Relaxed point defects in Ba3GaN3 (C2/m)

Each is one defect in a periodic cell, named by the atoms that it adds and removes. Nearby atoms may have rearranged, and its site needn't be the most stable one. Unless it was free, the lattice is the bulk crystal's, which may come from another functional.

One N vacancy (Ba30Ga10N29), relaxed in r2SCAN:
69
Lattice="8.8228 0 -6.676 0 -11.3416 0 -9.5747 17.0124 -6.641" pbc="T T T"
Ga 0.301 5.671 -12.333
N -1.703 5.671 -12.216
N 1.109 4.057 -11.469
N 1.109 7.284 -11.469
N -2.535 9.719 -11.51
N -2.535 12.964 -11.51
Ba -0.298 11.342 -11.117
Ba -1.423 3.506 -10.055
Ba -1.423 7.836 -10.055
Ba 2.258 2.105 -9.969
Ba 2.258 9.237 -9.969
Ba -5.137 9.248 -9.946
Ba -5.137 13.435 -9.946
Ba 1.189 5.671 -8.963
Ba 4.779 0 -8.917
Ba -6.363 5.671 -8.943
Ba -2.547 11.342 -8.929
N -0.366 1.637 -8.499
N -4.101 4.047 -8.471
N 3.281 4.066 -8.506
N -4.101 7.295 -8.471
N 3.281 7.275 -8.506
N -0.366 9.705 -8.499
N 6.122 -5.671 -7.782
N 2.442 0 -7.772
N -4.871 11.342 -7.766
Ga 4.114 -5.671 -7.669
Ga 0.432 0 -7.669
Ga -3.436 5.671 -7.665
Ga -6.895 11.342 -7.685
Ba 8.703 -8.553 -6.739
Ba 8.703 -2.789 -6.739
Ba 5.008 -2.891 -6.624
Ba 1.314 -2.777 -6.63
Ba -6.055 2.76 -6.648
Ba 1.314 2.777 -6.63
Ba -2.37 2.912 -6.618
Ba 5.008 2.891 -6.624
Ba -2.37 8.429 -6.618
Ba -6.055 8.581 -6.648
Ga 6.24 -5.671 -5.724
Ga 2.535 0 -5.699
N -3.059 5.671 -5.724
Ga -4.795 11.342 -5.704
N 4.23 -5.671 -5.6
N 0.51 0 -5.614
Ga -1.038 5.671 -5.609
N -6.814 11.342 -5.621
N -4.017 -1.628 -4.837
N 3.305 -1.626 -4.83
N -4.017 1.628 -4.837
N 3.305 1.626 -4.83
N -0.433 -4.025 -4.648
N -0.433 4.025 -4.648
Ba 1.909 -5.671 -4.468
Ba -5.441 5.671 -4.515
Ba -1.787 0 -4.409
Ba 5.577 0 -4.378
Ba -2.887 -3.559 -3.259
Ba 0.77 -2.102 -3.313
Ba 0.77 2.102 -3.313
Ba -2.887 3.559 -3.259
Ba -0.34 -5.671 -2.274
N 1.896 -7.296 -1.875
N 1.896 -4.046 -1.875
N -1.886 -1.621 -1.775
N -1.886 1.621 -1.775
N 0.935 0 -1.078
Ga -1.081 0 -0.953
